Relaxed point defects in Ga4TiO8 (C2/m)

Each is one defect in a periodic cell, named by the atoms that it adds and removes. Nearby atoms may have rearranged, and its site needn't be the most stable one. Unless it was free, the lattice is the bulk crystal's, which may come from another functional.

O in place of one Ga atom (Ga19O41Ti5, charge -3), loosely relaxed in r2SCAN:
65
Lattice="-5.3836 0 7.8207 -6.1165 7.5576 -0.0272 -6.1165 -7.5576 -0.0272" pbc="T T T"
Ti -6.097 -1.411 -0.02
Ti -0.019 0.016 0.008
Ti -6.143 1.457 -0.007
O -7.128 -3.034 0.548
O -7.098 0.016 0.514
O -7.255 -6.012 0.577
O -7.253 3.02 0.594
O -7.291 6.051 0.579
O -9.142 -1.51 1.354
O -5.271 -4.527 1.704
O -5.171 -1.508 1.678
O -11.511 0.004 1.722
O -5.195 1.556 1.681
O -5.348 4.552 1.726
Ga -8.112 -2.861 2.13
Ga -8.104 -5.984 2.214
Ga -8.139 2.873 2.235
Ga -8.122 6.043 2.226
O -9.077 -4.44 2.376
O -2.977 0.034 2.446
O -9.067 4.497 2.411
O -9.154 1.478 2.527
Ga -4.859 -3.017 2.823
Ga -11.062 -1.49 2.802
Ga -4.943 0.024 2.826
Ga -10.946 1.51 2.782
Ga -4.872 3.052 2.827
O -9.177 -1.426 2.912
O -6.795 -2.974 3.512
O -12.961 -1.51 3.573
O -12.945 1.558 3.554
O -6.793 3.019 3.566
O -6.662 0.02 3.652
O -10.842 -3.043 4.224
O -4.606 -1.545 4.227
O -10.896 0.049 4.242
O -4.602 1.574 4.216
O -10.822 3.075 4.223
Ga -12.708 -3.043 4.941
Ga -6.585 -1.451 4.884
Ga -6.583 1.486 4.896
Ga -12.706 3.065 4.899
Ga -12.716 0.026 4.961
O -8.485 -4.508 5.353
O -8.482 -1.494 5.404
O -14.609 0.007 5.384
Ga -9.481 0.028 5.435
O -8.479 1.546 5.41
O -8.481 4.536 5.412
Ga -9.501 -2.999 5.517
Ga -9.488 -6.022 5.571
Ga -9.518 3.035 5.553
Ga -9.499 6.045 5.591
O -12.365 4.583 6.04
O -12.313 -4.567 6.051
O -12.334 -1.521 6.062
O -6.219 0.017 6.139
O -12.361 1.566 6.066
O -10.292 0.028 7.108
O -10.322 -6.07 7.205
O -10.298 -3.047 7.157
O -10.366 3.091 7.175
O -10.395 6.051 7.191
Ti -11.449 -4.488 7.778
Ti -11.538 4.516 7.788

O in place of one Ga atom (Ga19O41Ti5, charge -5), loosely relaxed in r2SCAN:
65
Lattice="-5.3836 0 7.8207 -6.1165 7.5576 -0.0272 -6.1165 -7.5576 -0.0272" pbc="T T T"
Ti -5.991 -1.365 0.04
Ti -0.069 0.023 0.016
Ti -6.175 1.49 -0.019
Ti -6.172 4.537 -0.004
O -7.71 -3.353 0.374
O -7.157 0.091 0.424
O -7.405 -6.091 0.584
O -7.277 3.033 0.595
O -7.335 6.037 0.607
O -4.251 -1.292 1.45
O -5.449 -4.481 1.688
O -11.563 0.049 1.702
O -5.169 1.571 1.679
O -5.338 4.548 1.711
O -6.408 -1.891 1.764
Ga -8.444 6.099 2.095
Ga -8.088 -2.736 2.174
Ga -8.147 2.862 2.244
Ga -8.096 -5.901 2.286
O -9.227 1.492 2.404
O -9.078 -4.395 2.497
O -9.255 -1.459 2.528
O -9.083 4.42 2.546
Ga -4.935 -2.905 2.644
Ga -11.045 -1.462 2.776
Ga -4.875 0.031 2.786
O -2.877 0.174 2.827
Ga -11.001 1.578 2.773
Ga -4.852 3.07 2.839
O -13.015 -1.507 3.543
O -6.789 3.007 3.531
O -6.634 0.018 3.62
O -12.918 1.576 3.589
O -6.949 -3.061 3.737
O -10.862 -3.031 4.239
O -4.665 -1.561 4.185
O -10.899 0.037 4.202
O -10.85 3.077 4.203
O -4.638 1.592 4.258
Ga -12.742 -2.981 4.895
Ga -6.643 -1.477 4.878
Ga -12.751 0.003 4.933
Ga -6.589 1.469 4.857
Ga -12.732 3.078 4.945
O -8.514 1.553 5.327
O -8.55 -1.507 5.444
Ga -9.517 0.032 5.413
O -8.509 4.554 5.421
O -8.537 -4.521 5.53
O -14.636 0.007 5.506
Ga -9.552 3.05 5.514
Ga -9.548 -6.035 5.627
Ga -9.579 -3.015 5.583
Ga -9.551 6.049 5.56
O -12.375 -4.569 5.968
O -12.367 1.565 6.044
O -12.315 -1.497 6.089
O -6.297 -0.006 6.124
O -12.376 4.6 6.105
O -10.292 0.102 7.097
O -10.461 -6.084 7.211
O -10.475 -3.039 7.202
O -10.38 3.117 7.15
O -10.41 6.074 7.194
Ti -11.785 -4.475 7.771

O in place of one Ga atom (Ga19O41Ti5, charge +2, atomic moments summing to 0.9 μB), loosely relaxed in r2SCAN:
65
Lattice="-5.3836 0 7.8207 -6.1165 7.5576 -0.0272 -6.1165 -7.5576 -0.0272" pbc="T T T"
Ti -12.203 -0.002 -0.047
Ti -6.183 4.608 0
O -7.052 -3.167 0.643
O -7.238 3.03 0.573
O -7.268 6.05 0.624
O -7.179 -5.983 0.656
O -7.59 -0.258 0.679
O -4.884 -4.562 1.661
O -5.256 -1.521 1.721
O -11.45 -0.009 1.75
O -5.315 1.501 1.696
O -5.272 4.553 1.715
O -8.279 -0.216 1.814
O -9.765 2.125 1.805
O -9.035 -1.457 2.069
Ga -8.139 -5.988 2.242
Ga -7.983 -3.012 2.204
Ga -8.145 3.092 2.167
Ga -8.112 6.141 2.272
O -9.104 -4.445 2.392
O -3.028 0.068 2.441
O -9.067 4.628 2.506
Ga -11.096 -1.513 2.834
Ga -4.905 3.029 2.825
Ga -4.814 -2.966 2.95
Ga -4.952 0.011 2.865
Ga -11.126 1.393 2.997
O -6.88 2.993 3.537
O -6.735 -3.056 3.561
O -12.944 -1.49 3.613
O -12.952 1.534 3.584
O -6.713 -0.039 3.663
O -10.813 -3.003 4.169
O -10.784 -0.047 4.237
O -4.669 1.568 4.208
O -10.798 2.978 4.213
O -4.64 -1.523 4.281
Ga -12.743 -3.021 4.915
Ga -6.622 1.444 4.877
Ga -6.577 -1.473 4.963
Ga -12.731 -0.043 5.047
Ga -12.712 3.019 4.98
O -8.494 -1.527 5.315
O -8.518 1.492 5.321
O -8.478 -4.553 5.354
O -14.608 -0.017 5.383
O -8.482 4.522 5.439
Ga -9.491 -6.06 5.515
Ga -9.47 -3.044 5.469
Ga -9.481 3.014 5.541
Ga -9.48 -0.026 5.599
Ga -9.488 6.032 5.613
O -12.32 -4.57 6.008
O -12.314 -1.562 6.137
O -12.323 1.483 6.113
O -12.315 4.548 6.07
O -6.256 0.02 6.179
O -10.279 -3.081 7.136
O -10.34 -6.088 7.162
O -10.409 -0.021 7.23
O -10.32 3.036 7.197
O -10.369 6.057 7.234
Ti -11.514 -4.633 7.642
Ti -11.308 -1.676 7.777
Ti -11.37 1.651 7.775

O in place of one Ga atom (Ga19O41Ti5, charge -2, atomic moments summing to 0.9 μB), loosely relaxed in r2SCAN:
65
Lattice="-5.3836 0 7.8207 -6.1165 7.5576 -0.0272 -6.1165 -7.5576 -0.0272" pbc="T T T"
Ti -6.084 -1.409 -0.002
Ti -0.065 0.011 0.03
Ti -6.108 1.464 0.017
Ti -6.156 4.509 -0.024
O -7.284 -6.003 0.59
O -7.204 -2.999 0.564
O -7.069 0.026 0.554
O -7.233 3.003 0.617
O -7.306 6.041 0.598
O -9.193 -1.044 0.946
O -5.315 -4.515 1.725
O -5.18 -1.528 1.704
O -11.56 0.006 1.746
O -5.163 1.556 1.696
O -5.304 4.572 1.723
Ga -8.101 -6.03 2.246
Ga -7.999 -2.983 2.2
O -9.176 -1.497 2.241
Ga -8.132 2.842 2.248
Ga -8.147 6.016 2.237
O -9.06 -4.467 2.412
O -9.066 4.462 2.425
O -2.988 0.008 2.48
O -9.167 1.455 2.534
Ga -11.14 -1.479 2.849
Ga -4.947 0.018 2.845
Ga -10.962 1.515 2.787
Ga -4.865 3.057 2.835
Ga -4.835 -3.026 2.855
O -6.779 -2.988 3.574
O -12.988 -1.523 3.595
O -12.937 1.539 3.585
O -6.774 3.029 3.57
O -6.666 0.012 3.661
O -10.777 -2.98 4.181
O -10.853 -0.02 4.211
O -4.605 1.578 4.24
O -10.824 3.063 4.24
O -4.609 -1.554 4.255
Ga -6.566 -1.445 4.917
Ga -6.581 1.488 4.9
Ga -12.701 3.046 4.948
Ga -12.711 -3.036 4.952
Ga -12.713 0.021 4.982
O -8.504 -1.503 5.244
O -8.484 -4.518 5.392
O -14.603 0.01 5.432
O -8.475 1.549 5.414
O -8.477 4.538 5.429
Ga -9.47 0.03 5.457
Ga -9.497 -6.028 5.603
Ga -9.493 -3.004 5.553
Ga -9.51 3.037 5.562
Ga -9.493 6.046 5.613
O -12.296 -4.548 6.05
O -12.311 -1.522 6.071
O -12.313 1.542 6.077
O -12.388 4.583 6.071
O -6.255 0.021 6.16
O -10.265 0.008 7.128
O -10.358 -6.058 7.231
O -10.313 -3.046 7.183
O -10.362 3.099 7.186
O -10.422 6.056 7.198
Ti -11.466 -4.501 7.79

O in place of one Ga atom (Ga19O41Ti5, charge -4, atomic moments summing to 0.9 μB), loosely relaxed in r2SCAN:
65
Lattice="-5.3836 0 7.8207 -6.1165 7.5576 -0.0272 -6.1165 -7.5576 -0.0272" pbc="T T T"
Ti -6.042 -1.379 0.031
Ti -0.088 0.034 0.007
Ti -6.188 1.467 -0.015
Ti -6.197 4.536 -0.005
O -7.496 -3.121 0.418
O -7.14 0.03 0.514
O -7.386 -6.056 0.576
O -7.302 3.047 0.598
O -7.355 6.046 0.608
O -4.438 -1.004 1.156
O -5.459 -4.557 1.725
O -11.548 -0.001 1.687
O -5.221 1.604 1.683
O -5.332 4.563 1.704
O -6.044 -1.915 1.889
Ga -8.047 -2.772 2.197
Ga -8.184 2.908 2.237
Ga -8.25 6.078 2.226
Ga -8.112 -5.935 2.272
O -9.072 -4.405 2.428
O -9.177 4.499 2.417
O -9.227 1.522 2.473
O -9.169 -1.46 2.55
O -2.933 0.113 2.712
Ga -10.97 -1.483 2.758
Ga -4.951 0.038 2.77
Ga -11.015 1.497 2.766
Ga -4.856 3.082 2.828
Ga -4.958 -3.113 2.891
O -6.826 3.046 3.541
O -13.009 -1.521 3.554
O -6.67 0.022 3.633
O -12.949 1.54 3.596
O -6.936 -3.088 3.734
O -10.856 -3.025 4.223
O -4.662 -1.564 4.173
O -10.908 0.014 4.17
O -4.653 1.6 4.237
O -10.863 3.045 4.257
Ga -12.744 -2.999 4.91
Ga -6.645 -1.465 4.887
Ga -6.601 1.488 4.86
Ga -12.755 -0.001 4.951
Ga -12.783 3.048 4.986
O -8.502 1.55 5.347
O -8.539 -1.5 5.444
Ga -9.506 0.033 5.361
O -8.531 4.549 5.395
O -8.563 -4.523 5.484
O -14.661 0 5.457
Ga -9.564 -6.039 5.614
Ga -9.57 -3.003 5.567
Ga -9.538 3.032 5.57
Ga -9.57 6.047 5.571
O -12.389 -4.563 6.01
O -12.324 -1.509 6.06
O -6.273 0.002 6.119
O -12.454 1.552 6.082
O -12.386 4.599 6.094
O -10.39 0.157 6.971
O -10.45 -6.062 7.217
O -10.429 -3.066 7.196
O -10.409 3.096 7.172
O -10.426 6.069 7.199
Ti -11.684 -4.456 7.782

O in place of one Ti atom (Ga20O41Ti4, charge -2), loosely relaxed in r2SCAN:
65
Lattice="-5.3836 0 7.8207 -6.1165 7.5576 -0.0272 -6.1165 -7.5576 -0.0272" pbc="T T T"
Ti -6.063 -4.664 -0.022
Ti -6.118 -1.571 -0.016
Ti -6.365 4.517 0.029
O -7.351 -5.81 0.531
O -7.242 -2.957 0.588
O -7.241 0.001 0.613
O -7.313 2.935 0.612
O -7.587 5.671 0.579
O -5.254 -4.519 1.741
O -5.242 -1.492 1.718
O -5.285 1.519 1.728
O -5.305 4.543 1.66
O -11.474 -0.026 1.759
Ga -8.053 -6.044 2.153
Ga -8.113 -3.046 2.185
Ga -8.095 -0.009 2.229
Ga -8.143 3.018 2.248
Ga -8.115 6.05 2.251
O -9.124 -4.542 2.408
O -9.094 -1.525 2.419
O -2.974 0.022 2.444
O -9.104 1.49 2.465
O -9.114 4.522 2.573
Ga -11.032 -1.483 2.746
Ga -11.04 1.451 2.74
Ga -4.895 -3.031 2.825
Ga -4.881 0.016 2.829
Ga -4.897 3.054 2.809
O -6.795 -3.022 3.525
O -12.976 -1.54 3.6
O -6.813 0.002 3.622
O -12.949 1.517 3.561
O -6.811 3.031 3.567
O -10.807 -2.999 4.16
O -4.69 -1.514 4.198
O -4.678 1.503 4.23
O -10.801 2.991 4.219
O -10.802 -0.001 4.274
Ga -6.62 -1.602 4.889
Ga -12.699 -0.001 4.93
Ga -12.694 2.981 4.898
Ga -12.713 -3.005 4.951
Ga -6.558 1.558 4.959
O -8.476 -4.477 5.207
O -8.488 -1.505 5.347
O -14.631 0.016 5.329
O -8.454 1.513 5.413
Ga -9.465 -5.988 5.538
Ga -9.52 -3.016 5.532
O -8.524 4.53 5.473
Ga -9.498 6.06 5.476
Ga -9.493 0.005 5.574
Ga -9.536 3.001 5.59
O -12.297 -4.505 6.023
O -6.168 -0.111 6.039
O -12.341 4.489 6.013
O -12.366 -1.492 6.079
O -12.388 1.498 6.083
O -10.54 6.092 7.051
O -10.07 -5.629 7.174
O -10.332 -2.899 7.159
O -5.205 -0.253 7.176
O -10.344 0.028 7.201
O -10.402 2.979 7.201
Ti -11.472 1.48 7.78

O in place of one Ti atom (Ga20O41Ti4, charge -4), loosely relaxed in r2SCAN:
65
Lattice="-5.3836 0 7.8207 -6.1165 7.5576 -0.0272 -6.1165 -7.5576 -0.0272" pbc="T T T"
Ti -6.088 -4.635 0.008
Ti -6.16 -1.537 -0.018
Ti -6.157 1.534 -0.018
Ti -6.081 4.633 0.009
O -7.336 -5.835 0.555
O -7.279 -2.966 0.596
O -7.315 -0.002 0.594
O -7.275 2.962 0.596
O -7.333 5.831 0.555
O -5.304 -1.499 1.73
O -5.303 1.493 1.73
O -5.339 -4.489 1.8
O -11.379 -0.004 1.764
O -5.337 4.483 1.802
Ga -8.071 -6.059 2.169
Ga -8.126 -3.049 2.201
Ga -8.165 -0.003 2.206
Ga -8.125 3.043 2.199
Ga -8.069 6.051 2.168
O -9.131 -4.555 2.4
O -2.99 -0.004 2.41
O -9.131 4.549 2.397
O -9.115 -1.539 2.471
O -9.116 1.534 2.467
Ga -11.057 -1.481 2.776
Ga -4.906 -0.003 2.837
Ga -11.059 1.475 2.771
Ga -4.898 -3.013 2.866
Ga -4.897 3.008 2.868
O -6.849 -3.023 3.571
O -12.963 -1.515 3.566
O -6.864 -0.002 3.56
O -12.963 1.508 3.565
O -6.85 3.017 3.57
O -10.824 -3.01 4.23
O -4.714 -1.539 4.196
O -4.713 1.534 4.197
O -10.824 3 4.226
O -10.831 -0.005 4.308
Ga -12.752 -3.004 4.945
Ga -6.629 -1.569 4.913
Ga -12.764 -0.003 4.943
Ga -6.629 1.563 4.913
Ga -12.75 2.999 4.945
O -8.543 -4.56 5.223
O -8.546 4.555 5.219
O -14.646 -0.004 5.332
O -8.503 -1.511 5.406
O -8.504 1.503 5.402
Ga -9.516 -3.064 5.579
Ga -9.537 -0.004 5.615
Ga -9.515 3.055 5.574
Ga -9.636 -6.105 5.672
Ga -9.637 6.097 5.673
O -12.322 -4.522 6.034
O -6.218 -0.002 5.997
O -12.314 4.517 6.033
O -12.421 -1.502 6.085
O -12.419 1.497 6.085
O -4.802 -0.005 6.364
O -10.367 -2.85 7.176
O -10.392 -0.003 7.228
O -10.364 2.845 7.174
O -9.945 -5.423 7.316
O -9.936 5.42 7.323

O in place of one Ti atom (Ga20O41Ti4, charge -6), loosely relaxed in r2SCAN:
65
Lattice="-5.3836 0 7.8207 -6.1165 7.5576 -0.0272 -6.1165 -7.5576 -0.0272" pbc="T T T"
Ti -6.092 -4.647 0.034
Ti -6.012 4.627 0.054
O -7.367 -5.775 0.632
O -7.247 -2.946 0.592
O -7.241 -0.004 0.603
O -7.204 2.949 0.607
O -7.312 5.797 0.586
O -5.27 -1.489 1.688
O -5.254 1.466 1.72
O -5.25 -4.519 1.761
O -11.429 -0.012 1.808
O -5.275 4.502 1.821
Ga -8.078 -6.054 2.242
Ga -8.113 -3.055 2.201
Ga -8.066 -0.017 2.248
Ga -8.111 3.022 2.193
Ga -8.059 6.028 2.197
O -9.099 1.492 2.302
O -9.148 -4.547 2.425
O -9.093 -1.521 2.381
O -2.973 -0.017 2.433
O -9.124 4.519 2.375
Ga -11.008 -1.457 2.842
Ga -11.014 1.458 2.809
Ga -4.956 -3.022 2.859
Ga -4.903 -0.031 2.894
Ga -4.925 2.994 2.88
O -6.837 -3.142 3.505
O -6.834 3.045 3.55
O -12.943 -1.525 3.578
O -6.786 0.014 3.623
O -12.94 1.497 3.586
O -4.652 -1.616 4.106
O -10.851 -3.029 4.234
O -4.739 1.576 4.187
O -10.89 3.028 4.201
O -10.74 -0.021 4.342
Ga -12.767 -3.006 4.934
Ga -12.793 3.07 4.915
Ga -12.669 0.02 4.96
O -8.682 1.711 4.973
Ga -6.737 1.535 5.052
O -8.509 -1.675 5.186
O -8.55 4.605 5.235
O -8.563 -4.65 5.29
O -14.558 -0.003 5.334
Ga -6.466 -1.241 5.412
Ga -9.517 -3.123 5.539
Ga -9.598 3.148 5.53
Ga -9.717 -6.24 5.661
Ga -9.197 0.014 5.659
Ga -9.632 6.144 5.658
O -4.905 -0.158 6.009
O -12.377 -4.51 6.057
O -12.384 -1.508 6.084
O -12.359 1.551 6.084
O -12.274 4.566 6.06
O -7.341 0.185 6.254
O -10.332 -2.91 7.17
O -10.332 -0.007 7.16
O -10.297 2.871 7.192
O -10.067 -5.584 7.298
O -9.914 5.464 7.341
Ti -11.471 -1.542 7.777
Ti -11.472 1.511 7.784

O in place of one Ti atom (Ga20O41Ti4, charge -1, atomic moments summing to 0.9 μB), loosely relaxed in r2SCAN:
65
Lattice="-5.3836 0 7.8207 -6.1165 7.5576 -0.0272 -6.1165 -7.5576 -0.0272" pbc="T T T"
Ti -6.115 -4.66 -0.012
Ti -6.106 -1.578 -0.023
Ti -6.368 4.501 0.034
O -7.372 -5.81 0.549
O -7.241 -2.978 0.582
O -7.23 -0.006 0.609
O -7.315 2.945 0.608
O -7.546 5.711 0.566
O -5.255 -4.527 1.728
O -5.252 -1.494 1.717
O -5.288 1.518 1.731
O -5.291 4.552 1.654
O -11.538 -0.016 1.78
Ga -8.074 -6.044 2.181
Ga -8.121 -3.041 2.18
Ga -8.082 -0.009 2.226
Ga -8.155 3.019 2.241
Ga -8.112 6.049 2.236
O -9.125 -4.538 2.434
O -9.103 -1.515 2.402
O -9.109 1.482 2.447
O -2.978 0.015 2.452
O -9.117 4.529 2.56
Ga -4.898 -3.033 2.813
Ga -11.024 -1.504 2.767
Ga -4.879 0.014 2.825
Ga -11.026 1.484 2.768
Ga -4.899 3.055 2.801
O -6.801 -3.031 3.523
O -12.962 -1.534 3.584
O -6.819 0.003 3.643
O -12.938 1.514 3.557
O -6.815 3.039 3.558
O -10.804 -3.006 4.164
O -4.703 -1.503 4.203
O -10.8 -0.005 4.241
O -4.693 1.49 4.246
O -10.795 2.997 4.212
Ga -12.709 -3.004 4.95
Ga -6.618 -1.611 4.874
Ga -12.701 -0.002 4.932
Ga -6.579 1.58 4.921
Ga -12.69 2.984 4.907
O -8.472 -4.486 5.26
O -14.624 0.018 5.325
O -8.481 -1.505 5.351
O -8.457 1.513 5.404
Ga -9.484 6.059 5.445
Ga -9.47 -5.993 5.538
Ga -9.517 -3.015 5.538
O -8.519 4.531 5.473
Ga -9.491 0.004 5.56
Ga -9.535 3.004 5.596
O -12.298 -4.516 6.024
O -12.31 4.5 6.012
O -12.35 -1.495 6.072
O -6.178 -0.115 6.109
O -12.369 1.496 6.077
O -5.165 -0.19 7.14
O -10.526 6.163 7.054
O -10.101 -5.725 7.203
O -10.336 -2.937 7.165
O -10.343 0.016 7.189
O -10.397 2.978 7.207
Ti -11.462 1.472 7.775

O in place of one Ti atom (Ga20O41Ti4, charge -3, atomic moments summing to 0.9 μB), loosely relaxed in r2SCAN:
65
Lattice="-5.3836 0 7.8207 -6.1165 7.5576 -0.0272 -6.1165 -7.5576 -0.0272" pbc="T T T"
Ti -6.094 -4.647 0.005
Ti -6.161 -1.538 -0.011
Ti -6.147 1.536 -0.012
Ti -6.126 4.643 0.012
O -7.346 -5.839 0.555
O -7.282 -2.966 0.59
O -7.297 0.009 0.618
O -7.274 2.975 0.591
O -7.375 5.828 0.552
O -5.306 -1.497 1.734
O -5.302 1.498 1.746
O -5.321 -4.497 1.782
O -11.382 -0.008 1.761
O -5.32 4.492 1.774
Ga -8.073 -6.056 2.173
Ga -8.136 -3.052 2.19
Ga -8.156 -0.001 2.225
Ga -8.13 3.041 2.194
Ga -8.078 6.05 2.186
O -9.131 -4.557 2.423
O -2.987 -0.002 2.424
O -9.127 4.545 2.424
O -9.104 -1.535 2.486
O -9.108 1.53 2.485
Ga -4.895 -3.023 2.848
Ga -11.051 -1.487 2.775
Ga -4.892 -0.004 2.833
Ga -11.055 1.476 2.767
Ga -4.894 3.016 2.861
O -6.841 -3.037 3.551
O -12.964 -1.516 3.571
O -6.846 0.002 3.61
O -12.961 1.502 3.568
O -6.84 3.026 3.559
O -10.823 -3.008 4.227
O -4.712 -1.55 4.199
O -4.714 1.519 4.238
O -10.82 2.996 4.228
O -10.834 -0.006 4.301
Ga -6.65 -1.614 4.876
Ga -12.755 -0.002 4.943
Ga -6.648 1.599 4.89
Ga -12.726 2.993 4.941
Ga -12.731 -3 4.951
O -8.515 -4.517 5.235
O -14.664 -0.003 5.329
O -8.523 4.514 5.266
O -8.497 -1.502 5.409
O -8.493 1.49 5.417
Ga -9.548 -6.039 5.633
Ga -9.519 -3.037 5.58
Ga -9.544 -0.007 5.614
Ga -9.525 3.022 5.58
Ga -9.571 6.038 5.601
O -12.321 -4.528 6.03
O -12.319 4.517 6.028
O -12.423 -1.496 6.09
O -6.212 -0.046 6.05
O -12.415 1.496 6.093
O -4.881 -0.052 6.298
O -10.373 -2.864 7.179
O -10.392 0.007 7.23
O -10.366 2.893 7.191
O -9.992 -5.502 7.285
O -10.04 5.589 7.291

O in place of one Ti atom (Ga20O41Ti4, charge -5, atomic moments summing to 0.9 μB), loosely relaxed in r2SCAN:
65
Lattice="-5.3836 0 7.8207 -6.1165 7.5576 -0.0272 -6.1165 -7.5576 -0.0272" pbc="T T T"
Ti -6.124 -4.674 0.029
Ti -6.044 4.65 0.051
O -7.434 -5.765 0.608
O -7.239 -2.941 0.615
O -7.209 -0.002 0.603
O -7.206 2.946 0.609
O -7.359 5.782 0.588
O -5.232 -1.494 1.71
O -5.217 1.488 1.716
O -5.285 -4.516 1.763
O -11.496 -0.002 1.815
O -5.285 4.508 1.811
Ga -8.072 -6.042 2.248
Ga -8.104 -3.028 2.226
Ga -8.084 -0.004 2.217
Ga -8.111 3.028 2.197
Ga -8.055 6.041 2.213
O -9.114 1.503 2.296
O -9.109 -1.506 2.359
O -9.123 4.528 2.433
O -9.12 -4.524 2.492
O -2.961 -0.005 2.466
Ga -11.018 -1.451 2.827
Ga -11.02 1.459 2.804
Ga -4.933 -3.017 2.861
Ga -4.886 -0.006 2.863
Ga -4.917 3.007 2.879
O -6.819 -3.036 3.562
O -12.947 -1.53 3.599
O -6.786 0.001 3.578
O -12.945 1.529 3.606
O -6.831 3.017 3.554
O -10.863 -3.043 4.228
O -4.66 -1.542 4.181
O -4.719 1.561 4.206
O -10.876 3.05 4.194
O -10.736 -0.012 4.327
Ga -12.754 -3.019 4.935
Ga -12.764 3.057 4.933
Ga -12.637 0.011 4.961
Ga -6.723 1.519 5.034
O -8.668 1.686 5.004
O -8.584 -1.685 5.13
Ga -6.615 -1.396 5.184
O -8.535 -4.612 5.339
O -8.533 4.58 5.271
O -14.534 -0.002 5.353
Ga -9.596 3.123 5.537
Ga -9.607 -6.164 5.62
Ga -9.566 -3.125 5.555
Ga -9.197 0.006 5.668
Ga -9.541 6.109 5.677
O -4.885 -0.156 5.938
O -12.378 -4.523 6.056
O -12.363 -1.52 6.095
O -12.336 1.543 6.087
O -12.29 4.554 6.058
O -7.273 0.086 6.167
O -10.337 -2.952 7.197
O -10.312 -0.011 7.173
O -10.3 2.909 7.2
O -10.159 -5.709 7.271
O -9.975 5.564 7.354
Ti -11.463 -1.549 7.789
Ti -11.454 1.523 7.787

O in place of one Ti atom (Ga20O41Ti4, charge +1, atomic moments summing to 0.7 μB), loosely relaxed in r2SCAN:
65
Lattice="-5.3836 0 7.8207 -6.1165 7.5576 -0.0272 -6.1165 -7.5576 -0.0272" pbc="T T T"
Ti -6.164 -1.475 -0.019
O -7.225 -2.98 0.537
O -7.503 5.857 0.514
O -7.279 -0.006 0.568
O -12.408 0.173 0.605
O -7.263 2.973 0.565
O -7.126 -6.281 0.682
O -11.518 0.112 1.615
O -5.345 -4.531 1.74
O -5.273 -1.497 1.69
O -5.286 1.502 1.697
O -5.327 4.537 1.728
Ga -8.095 -3.016 2.139
Ga -8.135 -0.008 2.202
Ga -8.108 3.004 2.176
O -9.112 -4.541 2.285
Ga -8.16 5.996 2.271
Ga -8.146 -6.06 2.368
O -9.157 -1.52 2.353
O -3.005 -0.018 2.435
O -9.154 1.502 2.378
O -9.156 4.489 2.407
Ga -4.939 -2.992 2.824
Ga -4.928 0.002 2.821
Ga -4.915 3.001 2.805
Ga -10.99 -1.632 2.902
Ga -10.981 1.646 2.928
O -6.83 -3.004 3.541
O -12.896 -1.484 3.491
O -6.837 0.005 3.538
O -12.891 1.503 3.555
O -6.826 3.013 3.567
O -10.789 -0.003 4.087
O -10.795 -3.07 4.212
O -4.711 -1.483 4.229
O -4.696 1.494 4.215
O -10.805 3.066 4.24
Ga -6.625 -1.549 4.905
Ga -12.729 -0.007 4.933
Ga -6.619 1.552 4.915
Ga -12.711 -3.058 4.972
Ga -12.713 3.04 4.973
O -8.493 -4.539 5.199
O -8.506 -1.479 5.327
O -14.624 -0.003 5.279
O -8.487 4.55 5.282
O -8.505 1.502 5.358
Ga -9.497 -6.044 5.536
Ga -9.444 -3.027 5.528
Ga -9.546 0.007 5.535
Ga -9.463 3.042 5.567
Ga -9.515 6.054 5.553
O -12.305 -1.514 6.012
O -6.12 0.002 5.997
O -12.331 1.498 6.037
O -12.344 -4.563 6.105
O -12.37 4.546 6.064
O -10.112 -5.754 7.199
O -10.292 -2.957 7.158
O -10.392 0.012 7.157
O -10.349 2.993 7.175
O -10.213 5.823 7.203
Ti -11.248 -4.484 7.704
Ti -11.363 4.576 7.728
Ti -11.532 1.547 7.789

Ga in place of one O atom (Ga21O39Ti5, charge +1), loosely relaxed in r2SCAN:
65
Lattice="-5.3836 0 7.8207 -6.1165 7.5576 -0.0272 -6.1165 -7.5576 -0.0272" pbc="T T T"
Ti -6.234 -4.638 -0.011
Ti -5.763 1.564 -0.014
Ti -6.169 4.566 -0.019
O -7.334 -6.073 0.619
O -7.247 -3.028 0.587
O -7.239 2.916 0.592
O -7.303 6 0.594
O -5.288 -4.569 1.686
O -5.285 -1.51 1.691
O -11.436 -0.007 1.662
O -5.2 1.485 1.726
O -5.306 4.511 1.703
Ga -7.949 -0.006 1.943
Ga -8.128 -2.997 2.226
Ga -8.129 -6.054 2.296
Ga -8.096 2.997 2.278
Ga -8.114 6.027 2.267
O -9.118 -4.525 2.419
O -9.089 -1.466 2.378
O -9.119 4.507 2.4
O -3.003 -0.021 2.468
O -9.072 1.474 2.495
Ga -4.909 -3.061 2.818
Ga -10.985 -1.505 2.778
Ga -10.982 1.483 2.792
Ga -4.899 -0.041 2.887
Ga -4.891 3.039 2.872
O -6.795 -0.016 3.541
O -6.808 -3.045 3.561
O -12.911 -1.529 3.559
O -12.918 1.494 3.587
O -6.788 3.018 3.589
O -10.803 -3.012 4.201
O -4.697 -1.559 4.223
O -10.823 -0.007 4.207
O -4.702 1.506 4.225
O -10.809 2.992 4.203
Ga -12.708 -3.012 4.945
Ga -6.618 -1.537 4.921
Ga -12.706 -0.024 4.927
Ga -6.618 1.481 4.934
Ga -12.703 2.997 4.919
O -8.505 -4.57 5.314
O -14.639 -0.032 5.288
O -8.498 -1.541 5.386
O -8.498 1.49 5.41
O -8.492 4.545 5.352
Ga -9.545 -6.074 5.54
Ga -9.485 -3.056 5.515
Ga -9.495 -0.029 5.505
Ga -9.462 3.024 5.488
Ga -9.534 6.024 5.558
O -12.372 -4.536 6.063
O -12.346 -1.493 6.118
O -6.257 -0.039 6.074
O -12.356 4.491 6.07
O -12.385 1.475 6.179
O -10.522 -6.084 7.135
O -10.337 -3.089 7.166
O -10.359 -0.039 7.188
O -10.283 3.062 7.161
O -10.406 6.033 7.189
Ga -13.982 1.406 7.596
Ti -11.388 -1.688 7.765
Ti -5.456 -0.032 7.811
